Relaxed structures: R-3m KPrO2(0001) on Fm-3m SrF2(111)

4 cells of KPrO2(0001) on 3 of SrF2(111), with [11-20] along [1-21]; the film is strained by −3.0% and −3.0% in the plane and +2.2% along its normal. The learned potential PET-MAD placed the film on the substrate, for up to three pairs of terminations. DFT then relaxed up to 6 Å on each side of the interface, with the rest of the substrate held and the rest of the film rigid, and the same atoms of each slab alone.

The interface (36 F, 12 K, 24 O, 12 Pr and 18 Sr atoms), relaxed in r2SCAN+rVV10:
102
Lattice="0 7.0715 0 -6.1241 -3.5358 0 0 0 53.76" pbc="T T F"
F -6.12 -3.534 7.157
F -4.078 0.002 7.157
F -2.037 3.538 7.157
Sr -6.122 1.178 7.973
Sr -2.039 1.178 7.973
Sr -4.081 4.714 7.973
F -6.12 -1.179 8.811
F -4.079 2.357 8.811
F -2.038 5.893 8.811
F -4.081 -2.356 10.449
F -6.123 1.18 10.449
F -2.04 1.18 10.449
Sr -2.043 -1.178 11.289
Sr -4.085 2.357 11.289
Sr -0.002 2.357 11.289
F -4.083 0 12.125
F 0 0 12.125
F -2.041 3.536 12.125
F -2.041 -1.179 13.792
F -4.083 2.357 13.792
F 0 2.357 13.792
Sr -4.083 0 14.625
Sr 0 0 14.625
Sr -2.041 3.536 14.625
F -4.083 -2.357 15.459
F -2.041 1.179 15.459
F 0 4.714 15.459
F -4.083 0 17.126
F 0 0 17.126
F -2.041 3.536 17.126
Sr -4.083 -2.357 17.959
Sr -2.041 1.179 17.959
Sr 0 4.714 17.959
F -2.041 -1.179 18.792
F -4.083 2.357 18.792
F 0 2.357 18.792
F -4.083 -2.357 20.459
F -2.041 1.179 20.459
F 0 4.714 20.459
Sr -6.123 -1.189 21.288
Sr -2.033 -1.171 21.294
Sr -4.089 2.364 21.294
F -4.09 0.004 22.131
F -2.032 3.539 22.131
F -6.122 3.534 22.163
F -6.118 -1.207 23.778
F -2.043 -1.156 23.777
F -4.073 2.38 23.778
Sr -4.1 0.006 24.584
Sr -2.014 3.543 24.584
Sr -6.117 -3.53 24.686
F -6.121 1.18 25.345
F -2.088 1.188 25.454
F -4.021 4.726 25.465
K -2.943 1.799 28.081
K -2.997 5.339 28.076
O -1.882 0.042 29.621
O -1.885 3.579 29.614
O -4.74 -1.722 29.813
O -4.731 1.81 29.808
Pr -0.725 1.812 30.827
Pr -0.723 5.347 30.81
Pr -3.801 0.044 31.105
Pr -3.803 3.579 31.101
O -5.911 0.045 32.177
O -5.911 3.579 32.174
O -2.714 1.813 32.286
O -2.711 5.347 32.281
K -4.809 -1.723 34.133
K -1.747 0.045 34.133
K -4.809 1.812 34.133
K -1.747 3.58 34.133
O -3.789 0.046 36.035
O -0.727 1.813 36.035
O -3.789 3.581 36.035
O -0.727 5.349 36.035
Pr -5.83 0.044 37.305
Pr -2.768 1.812 37.305
Pr -5.83 3.58 37.305
Pr -2.768 5.348 37.305
O -4.81 -1.724 38.575
O -1.748 0.044 38.575
O -4.81 1.812 38.575
O -1.748 3.58 38.575
K -3.789 0.045 40.477
K -0.727 1.813 40.477
K -3.789 3.58 40.477
K -0.727 5.348 40.477
O -2.821 1.811 42.299
O -2.821 5.347 42.299
O -5.757 0.043 42.403
O -5.757 3.578 42.403
Pr -1.741 0.042 43.5
Pr -1.741 3.577 43.5
Pr -4.81 -1.726 43.798
Pr -4.81 1.81 43.798
O -0.795 1.81 44.779
O -0.795 5.345 44.779
O -3.664 0.042 44.983
O -3.664 3.578 44.983
K -2.559 1.811 46.587
K -2.559 5.347 46.587

The strained slab of R-3m KPrO2(0001) alone (12 K, 24 O and 12 Pr atoms), relaxed in r2SCAN+rVV10:
48
Lattice="0 7.0715 0 -6.1241 -3.5358 0 0 0 32" pbc="T T F"
K -2.956 1.82 6.776
K -2.956 5.356 6.776
O -1.871 0.052 8.313
O -1.871 3.588 8.313
O -4.718 -1.716 8.507
O -4.718 1.82 8.507
Pr -0.709 1.821 9.515
Pr -0.709 5.356 9.515
Pr -3.786 0.052 9.8
Pr -3.786 3.588 9.8
O -5.898 0.053 10.872
O -5.898 3.589 10.872
O -2.697 1.821 10.982
O -2.697 5.356 10.982
K -4.795 -1.716 12.829
K -1.733 0.052 12.829
K -4.795 1.82 12.829
K -1.733 3.588 12.829
O -3.774 0.053 14.731
O -0.712 1.821 14.731
O -3.774 3.589 14.731
O -0.712 5.357 14.731
Pr -5.816 0.052 16.002
Pr -2.753 1.82 16.002
Pr -5.816 3.588 16.002
Pr -2.753 5.356 16.002
O -4.795 -1.716 17.272
O -1.733 0.052 17.272
O -4.795 1.82 17.272
O -1.733 3.588 17.272
K -3.774 0.052 19.173
K -0.712 1.82 19.173
K -3.774 3.588 19.173
K -0.712 5.356 19.173
O -2.806 1.819 20.996
O -2.806 5.355 20.996
O -5.743 0.05 21.1
O -5.743 3.586 21.1
Pr -1.727 0.049 22.197
Pr -1.727 3.585 22.197
Pr -4.795 -1.718 22.494
Pr -4.795 1.818 22.494
O -0.78 1.817 23.476
O -0.78 5.353 23.476
O -3.649 0.05 23.68
O -3.649 3.586 23.68
K -2.544 1.818 25.284
K -2.544 5.354 25.284
